Relaxed surfaces of SiGeO4 (Cmmm)

Miller indices refer to the conventional cell with roughly a = 6.0 Å, b = 6.1 Å, c = 2.8 Å. A slab's termination, or an adsorbate's site, needn't be the most stable one. Unless it was free, the lattice is the bulk crystal's, which may come from another functional.

A (100) slab (5 Ge, 20 O and 5 Si atoms), relaxed in r2SCAN:
30
Lattice="2.7703 0 0 0 6.0451 0 0 0 28.3967" pbc="T T F"
O 1.385 0 6.911
Si 0 0 7.879
O 0 1.854 7.934
O 0 4.191 7.934
Ge 1.385 3.023 8.23
O 1.385 0 9.201
O 1.385 3.023 10.03
Ge 1.385 0 11.073
O 0 1.244 11.146
O 0 4.801 11.146
Si 0 3.023 11.2
O 1.385 3.023 12.293
O 1.385 0 13.051
Si 0 0 14.198
O 0 1.802 14.198
Ge 1.385 3.023 14.198
O 0 4.243 14.198
O 1.385 0 15.346
O 1.385 3.023 16.103
Si 0 3.023 17.197
Ge 1.385 0 17.324
O 0 1.244 17.251
O 0 4.801 17.251
O 1.385 3.023 18.366
O 1.385 0 19.196
Ge 1.385 3.023 20.167
Si 0 0 20.517
O 0 1.854 20.463
O 0 4.191 20.463
O 1.385 0 21.486

A (010) slab (5 Ge, 20 O and 5 Si atoms), relaxed in r2SCAN:
30
Lattice="2.7703 0 0 0 6.1106 0 0 0 28.4451" pbc="T T F"
O 0 0 6.894
Ge 1.385 0 7.988
O 1.385 1.971 8.056
O 1.385 4.14 8.056
Si 0 3.055 8.318
O 0 0 9.376
O 0 3.055 9.998
Si 0 0 11.127
O 1.385 1.153 11.189
O 1.385 4.958 11.189
Ge 1.385 3.055 11.252
O 0 3.055 12.44
O 0 0 12.983
Ge 1.385 0 14.223
O 1.385 1.924 14.223
Si 0 3.055 14.223
O 1.385 4.187 14.223
O 0 0 15.462
O 0 3.055 16.005
Ge 1.385 3.055 17.193
Si 0 0 17.318
O 1.385 1.153 17.256
O 1.385 4.958 17.256
O 0 3.055 18.447
O 0 0 19.069
Si 0 3.055 20.128
O 1.385 1.971 20.389
O 1.385 4.14 20.389
Ge 1.385 0 20.457
O 0 0 21.551
